Relaxed point defects in TaV4C5 (I4/m)

Each is one defect in a periodic cell, named by the atoms that it adds and removes. Nearby atoms may have rearranged, and its site needn't be the most stable one. Unless it was free, the lattice is the bulk crystal's, which may come from another functional.

One interstitial H atom (C20HTa4V16), relaxed in r2SCAN with the lattice free:
41
Lattice="-13.39 -0.0227 -0.0157 -20.0964 -6.7331 -0.0185 -20.0801 -0.0373 4.2283" pbc="T T T"
V -22.829 -5.411 0.047
C -14.076 -4.661 -0.012
V -18.747 -3.999 -0.004
V -14.7 -2.762 -0.007
V -17.383 -1.374 0.007
H -28.693 -5.813 1.466
V -38.161 -6.168 2.041
V -34.095 -4.672 2.033
V -15.38 -0.703 2.046
C -40.185 -6.763 2.083
C -33.493 -6.754 2.084
V -31.49 -6.138 2.127
C -36.154 -5.465 2.057
C -29.511 -5.459 2.135
C -32.171 -4.087 2.083
C -25.471 -4.051 2.092
Ta -30.134 -3.392 2.087
Ta -23.463 -3.383 2.078
C -28.069 -2.717 2.096
C -21.376 -2.726 2.1
V -26.119 -2.056 2.099
V -19.422 -2.066 2.09
C -24.103 -1.335 2.099
C -17.411 -1.328 2.093
V -27.301 -4.608 2.175
V -22.072 -0.854 2.199
V -36.249 -5.431 4.011
Ta -46.889 -6.77 4.194
C -44.823 -6.111 4.193
C -38.116 -6.097 4.191
C -40.839 -4.712 4.198
V -32.142 -4.033 4.182
C -36.82 -3.43 4.198
C -30.123 -3.407 4.202
V -41.485 -2.773 4.188
C -39.494 -2.112 4.204
C -32.792 -2.113 4.209
V -30.747 -1.383 4.172
C -28.838 -0.721 4.206
C -22.126 -0.722 4.225
Ta -20.056 -0.037 4.223
